Relaxed structures from a DFT study of the gas-phase insertion Ta(CH3)3Cl2 + SiH2 → Ta(SiH2CH3)(CH3)2Cl2

They can include metastable forms and fragments. Learned potentials proposed many of the starting structures.

A free molecule (3 C, 2 Cl, 11 H, 1 Si and 1 Ta atoms, singlet), relaxed in ωB97X-D3(BJ):
18
pbc="F F F"
Ta -0.719 -0.011 0.499
C -0.926 -1.615 1.883
H -1.545 -2.433 1.481
H 0.095 -2.008 2.064
H -1.341 -1.278 2.846
C -2.392 1.117 -0.179
H -3.119 0.496 -0.725
H -2.9 1.637 0.649
H -1.994 1.881 -0.875
C 2.349 -0.145 -1.868
H 3.36 0.228 -2.095
H 2.402 -1.238 -1.748
H 1.7 0.065 -2.732
Si 1.679 0.667 -0.315
H 1.657 2.148 -0.511
H 2.608 0.385 0.821
Cl -0.176 1.518 2.144
Cl -0.739 -1.414 -1.337
